Relaxed structures: Fm-3m Al(100) on Cmcm Hf3AlN(001)

12 cells of Al(100) on 5 of Hf3AlN(001), with [05-1] along [510]; the film is strained by +0.7% and −2.4% in the plane and +1.1% along its normal. The learned potential PET-MAD placed the film on the substrate, for up to three pairs of terminations. DFT then relaxed up to 6 Å on each side of the interface, with the rest of the substrate held and the rest of the film rigid, and the same atoms of each slab alone.

The interface (Al87Hf45N15), relaxed in r2SCAN+rVV10:
147
Lattice="-8.237 -5.6627 0 8.237 -5.6627 0 0 0 38.4" pbc="T T F"
Al -3.293 -8.538 7.283
Al 0.002 -8.538 7.283
Al 3.296 -8.538 7.283
Al -1.646 -2.876 7.283
Al 1.649 -2.876 7.283
Hf -4.944 -6.16 7.524
Hf -1.649 -6.16 7.524
Hf 1.646 -6.16 7.524
Hf 4.941 -6.16 7.524
Hf -0.001 -0.497 7.524
Hf -1.649 -9.866 9.249
Hf 1.646 -9.866 9.249
Hf -3.296 -4.203 9.249
Hf -0.001 -4.203 9.249
Hf 3.294 -4.203 9.249
N -4.943 -5.676 9.652
N -1.648 -5.676 9.652
N 1.647 -5.676 9.652
N 4.941 -5.676 9.652
N -0.001 -0.014 9.652
Hf -3.296 -7.131 9.987
Hf -0.001 -7.131 9.987
Hf 3.294 -7.131 9.987
Hf -1.648 -1.468 9.987
Hf 1.646 -1.468 9.987
Hf 0.001 -10.854 11.824
Al -1.646 -8.543 11.834
Al 1.649 -8.543 11.834
Hf -4.942 -5.191 11.824
Hf -1.647 -5.191 11.824
Hf 1.648 -5.191 11.824
Hf 4.943 -5.191 11.824
Al -3.294 -2.88 11.834
Al 0.001 -2.88 11.834
Al 3.296 -2.88 11.834
Hf -3.295 -7.118 13.661
Hf 0 -7.118 13.661
Hf 3.295 -7.118 13.661
Hf -1.647 -1.456 13.661
Hf 1.647 -1.456 13.661
N -4.942 -5.663 14.033
N -1.647 -5.663 14.033
N 1.647 -5.663 14.033
N 4.942 -5.663 14.033
N 0 0 14.033
Hf -1.647 -9.862 14.421
Hf 1.648 -9.864 14.421
Hf -3.293 -4.196 14.418
Hf 0.002 -4.193 14.414
Hf 3.295 -4.194 14.413
Hf -4.923 -6.149 16.222
Hf -1.633 -6.106 16.246
Hf 4.928 -6.129 16.226
Hf -0.007 -0.502 16.221
Al -3.289 -8.501 16.302
Al 0.005 -8.482 16.28
Al 3.292 -8.49 16.291
Hf 1.646 -6.095 16.25
Al -1.65 -2.851 16.318
Al 1.654 -2.857 16.322
Hf 1.647 -9.885 18.237
Hf -1.64 -9.88 18.265
Hf -3.292 -4.209 18.317
N -0.006 -0.023 18.344
N -4.919 -5.674 18.355
N 4.908 -5.651 18.375
N -1.6 -5.646 18.445
N 1.642 -5.644 18.443
Hf 0.012 -4.157 18.407
Hf 3.298 -4.179 18.383
Hf -3.215 -7.097 18.771
Hf 0.032 -7.144 18.753
Hf 3.256 -7.122 18.764
Hf -1.731 -1.404 18.779
Hf 1.678 -1.385 18.77
Al -1.345 -5.612 20.697
Al 1.564 -5.637 20.664
Al 1.577 -8.467 20.846
Al -1.323 -8.467 20.869
Al -3.808 -2.826 20.908
Al 4.345 -5.639 20.952
Al 1.516 -2.984 21.025
Al -1.107 -2.921 21.011
Al 4.158 -2.878 20.974
Al -4.013 -5.624 21.091
Al -6.712 -5.58 21.194
Al 7.05 -5.596 21.156
Al 0.159 -7.053 22.863
Al 2.911 -7.063 22.915
Al 0.162 -9.835 23.029
Al -5.333 -7.103 23.038
Al -2.58 -7.07 22.962
Al 5.663 -7.088 23.009
Al -2.567 -4.256 22.994
Al 0.166 -4.307 22.995
Al 2.908 -4.29 23
Al -5.317 -4.184 23.021
Al 5.646 -4.216 23.012
Al 0.171 -1.437 23.05
Al -3.956 -8.496 25.001
Al -1.21 -8.464 24.991
Al 1.54 -8.454 24.986
Al -3.96 -5.66 24.998
Al -1.211 -5.681 24.975
Al 1.542 -5.687 24.97
Al 4.296 -5.673 24.99
Al 7.041 -5.652 25.007
Al -6.698 -5.644 25.01
Al 1.538 -2.856 25.008
Al -3.945 -2.818 24.994
Al -1.202 -2.847 25.006
Al 0.168 -9.912 27.003
Al -5.324 -7.081 27.003
Al -2.578 -7.081 27.003
Al 0.168 -7.081 27.003
Al 2.914 -7.081 27.003
Al 5.659 -7.081 27.003
Al -5.324 -4.25 27.003
Al -2.578 -4.25 27.003
Al 0.168 -4.25 27.003
Al 2.914 -4.25 27.003
Al 5.659 -4.25 27.003
Al 0.168 -1.418 27.003
Al -3.954 -8.496 29.032
Al -1.208 -8.496 29.032
Al 1.538 -8.496 29.032
Al -6.699 -5.665 29.032
Al -3.953 -5.665 29.032
Al -1.208 -5.665 29.032
Al 1.538 -5.665 29.032
Al 4.284 -5.665 29.032
Al 7.029 -5.665 29.032
Al -3.954 -2.834 29.032
Al -1.208 -2.834 29.032
Al 1.538 -2.834 29.032
Al 0.165 -9.915 31.074
Al -5.326 -7.083 31.074
Al -2.58 -7.083 31.074
Al 0.165 -7.083 31.074
Al 2.911 -7.083 31.074
Al 5.657 -7.083 31.074
Al -5.326 -4.252 31.074
Al -2.58 -4.252 31.074
Al 0.165 -4.252 31.074
Al 2.911 -4.252 31.074
Al 5.657 -4.252 31.074
Al 0.165 -1.421 31.074

The strained slab of Fm-3m Al(100) alone (Al72), relaxed in r2SCAN+rVV10:
72
Lattice="-8.237 -5.6627 0 8.237 -5.6627 0 0 0 24" pbc="T T F"
Al -3.941 -8.503 6.998
Al -1.195 -8.503 6.998
Al 1.551 -8.503 6.998
Al -6.687 -5.672 6.998
Al -3.941 -5.672 6.998
Al -1.195 -5.672 6.998
Al 1.551 -5.672 6.998
Al 4.296 -5.672 6.998
Al 7.042 -5.672 6.998
Al -3.941 -2.84 6.998
Al -1.195 -2.84 6.998
Al 1.551 -2.84 6.998
Al 0.178 -9.918 9.034
Al -5.314 -7.087 9.034
Al -2.568 -7.087 9.034
Al 0.178 -7.087 9.034
Al 2.923 -7.087 9.034
Al 5.669 -7.087 9.034
Al -5.314 -4.256 9.034
Al -2.568 -4.256 9.034
Al 0.178 -4.256 9.034
Al 2.923 -4.256 9.034
Al 5.669 -4.256 9.034
Al 0.178 -1.424 9.034
Al -3.941 -8.503 11.019
Al -1.195 -8.503 11.019
Al 1.551 -8.503 11.019
Al -6.686 -5.671 11.019
Al -3.941 -5.671 11.019
Al -1.195 -5.671 11.019
Al 1.551 -5.671 11.019
Al 4.296 -5.671 11.019
Al 7.042 -5.671 11.019
Al -3.941 -2.84 11.019
Al -1.195 -2.84 11.019
Al 1.551 -2.84 11.019
Al 0.178 -9.918 13.014
Al -5.313 -7.087 13.014
Al -2.568 -7.087 13.014
Al 0.178 -7.087 13.014
Al 2.924 -7.087 13.014
Al 5.669 -7.087 13.014
Al -5.313 -4.256 13.014
Al -2.568 -4.256 13.014
Al 0.178 -4.256 13.014
Al 2.924 -4.256 13.014
Al 5.669 -4.256 13.014
Al 0.178 -1.424 13.014
Al -3.943 -8.502 15.043
Al -1.198 -8.502 15.043
Al 1.548 -8.502 15.043
Al -6.689 -5.671 15.043
Al -3.943 -5.671 15.043
Al -1.198 -5.671 15.043
Al 1.548 -5.671 15.043
Al 4.294 -5.671 15.043
Al 7.039 -5.671 15.043
Al -3.943 -2.84 15.043
Al -1.198 -2.84 15.043
Al 1.548 -2.84 15.043
Al 0.175 -9.921 17.086
Al -5.316 -7.089 17.086
Al -2.57 -7.089 17.086
Al 0.175 -7.089 17.086
Al 2.921 -7.089 17.086
Al 5.667 -7.089 17.086
Al -5.316 -4.258 17.086
Al -2.57 -4.258 17.086
Al 0.175 -4.258 17.086
Al 2.921 -4.258 17.086
Al 5.667 -4.258 17.086
Al 0.176 -1.427 17.086

The interface (Al87Hf45N15), relaxed in r2SCAN+rVV10:
147
Lattice="-8.237 -5.6627 0 8.237 -5.6627 0 0 0 38.4" pbc="T T F"
Hf -3.292 -7.142 7.352
Hf 0.003 -7.142 7.352
Hf 3.298 -7.142 7.352
Hf -1.645 -1.48 7.352
Hf 1.65 -1.48 7.352
N -4.944 -5.727 7.511
N -1.65 -5.727 7.511
N 1.645 -5.727 7.511
N 4.94 -5.727 7.511
N -0.002 -0.064 7.511
Hf -1.65 -9.894 7.957
Hf 1.645 -9.894 7.957
Hf -3.297 -4.231 7.957
Hf -0.003 -4.231 7.957
Hf 3.292 -4.231 7.957
Al -3.288 -8.481 9.82
Al 0.007 -8.481 9.82
Al 3.301 -8.481 9.82
Hf -4.94 -6.126 9.841
Hf -1.645 -6.126 9.841
Hf 1.649 -6.126 9.841
Hf 4.944 -6.126 9.841
Al -1.641 -2.818 9.82
Al 1.654 -2.818 9.82
Hf 0.002 -0.463 9.841
Hf -1.648 -9.863 11.691
Hf 1.647 -9.863 11.691
Hf -3.295 -4.2 11.691
Hf -0.001 -4.2 11.691
Hf 3.294 -4.2 11.691
N -4.942 -5.663 12.042
N -1.647 -5.663 12.042
N 1.647 -5.663 12.042
N 4.942 -5.663 12.042
N 0 0 12.042
Hf -3.295 -7.118 12.414
Hf 0 -7.118 12.414
Hf 3.295 -7.118 12.414
Hf -1.647 -1.456 12.414
Hf 1.647 -1.456 12.414
Hf -0.01 -10.845 14.256
Al -1.658 -8.507 14.282
Al 1.647 -8.522 14.256
Hf -4.941 -5.196 14.266
Hf -1.649 -5.196 14.266
Hf 1.657 -5.182 14.256
Hf 4.942 -5.179 14.253
Al -3.295 -2.87 14.254
Al 0 -2.859 14.256
Al 3.305 -2.845 14.283
Hf 3.305 -7.136 16.127
Hf -1.658 -1.473 16.126
Hf -3.295 -7.117 16.211
Hf 0.013 -7.133 16.167
Hf 1.633 -1.471 16.167
N 1.675 -5.679 16.444
N 8.209 -5.679 16.444
N -4.951 -5.676 16.475
N -1.639 -5.676 16.475
N 4.942 -5.675 16.451
Hf 1.617 -9.859 16.781
Hf -1.669 -9.847 16.825
Hf -3.295 -4.197 16.791
Hf 0.03 -4.197 16.78
Hf 3.316 -4.184 16.826
Hf 4.943 -6.159 18.646
Hf 1.749 -6.114 18.65
Hf -0.102 -0.452 18.65
Al 3.269 -8.628 18.733
Hf -5.129 -6.013 18.7
Hf -1.462 -6.012 18.699
Al -1.621 -2.965 18.732
Al 0.006 -8.554 18.751
Al -3.294 -8.403 18.808
Al 1.638 -2.893 18.751
Al 3.462 -4.491 20.545
Al 6.425 -4.492 20.548
Al 0.986 -10.193 20.793
Al 0.668 -4.532 20.798
Al 0.728 -7.316 21.024
Al 3.516 -7.243 20.975
Al 0.924 -1.653 21.023
Al -1.865 -1.581 20.975
Al -4.625 -7.403 21.099
Al -1.96 -7.404 21.099
Al -4.611 -4.492 21.081
Al -1.973 -4.492 21.082
Al -3.293 -8.828 22.945
Al -0.548 -8.81 22.92
Al 2.191 -8.744 22.943
Al 2.194 -5.875 22.919
Al 4.944 -5.866 22.874
Al 7.694 -5.875 22.918
Al -0.539 -3.081 22.944
Al 2.2 -3.147 22.92
Al -6.042 -5.9 23.016
Al -0.543 -5.9 23.017
Al -3.293 -3.039 22.972
Al -3.293 -5.924 23.058
Al -4.666 -7.355 24.95
Al 0.821 -7.328 24.943
Al 3.569 -7.296 24.938
Al 3.566 -4.513 24.941
Al 6.323 -4.513 24.941
Al 0.831 -1.665 24.943
Al -1.917 -1.634 24.938
Al 0.837 -10.157 24.96
Al -1.919 -7.356 24.95
Al -4.662 -4.479 24.976
Al -1.923 -4.479 24.976
Al 0.815 -4.494 24.96
Al -3.292 -8.745 26.963
Al -0.547 -8.745 26.963
Al 2.199 -8.745 26.963
Al -6.038 -5.913 26.963
Al -3.292 -5.913 26.963
Al -0.547 -5.913 26.963
Al 2.199 -5.913 26.963
Al 4.944 -5.913 26.963
Al 7.69 -5.913 26.963
Al -3.292 -3.082 26.963
Al -0.547 -3.082 26.963
Al 2.199 -3.082 26.963
Al 0.823 -10.16 28.992
Al -4.668 -7.329 28.992
Al -1.923 -7.329 28.992
Al 0.823 -7.329 28.992
Al 3.569 -7.329 28.992
Al -4.668 -4.498 28.992
Al -1.923 -4.498 28.992
Al 0.823 -4.498 28.992
Al 3.569 -4.498 28.992
Al 6.314 -4.498 28.992
Al -1.923 -1.666 28.992
Al 0.823 -1.666 28.992
Al -3.295 -8.747 31.035
Al -0.549 -8.747 31.035
Al 2.196 -8.747 31.035
Al -6.041 -5.916 31.035
Al -3.295 -5.916 31.035
Al -0.549 -5.916 31.035
Al 2.196 -5.916 31.035
Al 4.942 -5.916 31.035
Al 7.688 -5.916 31.035
Al -3.295 -3.084 31.035
Al -0.549 -3.084 31.035
Al 2.196 -3.084 31.035
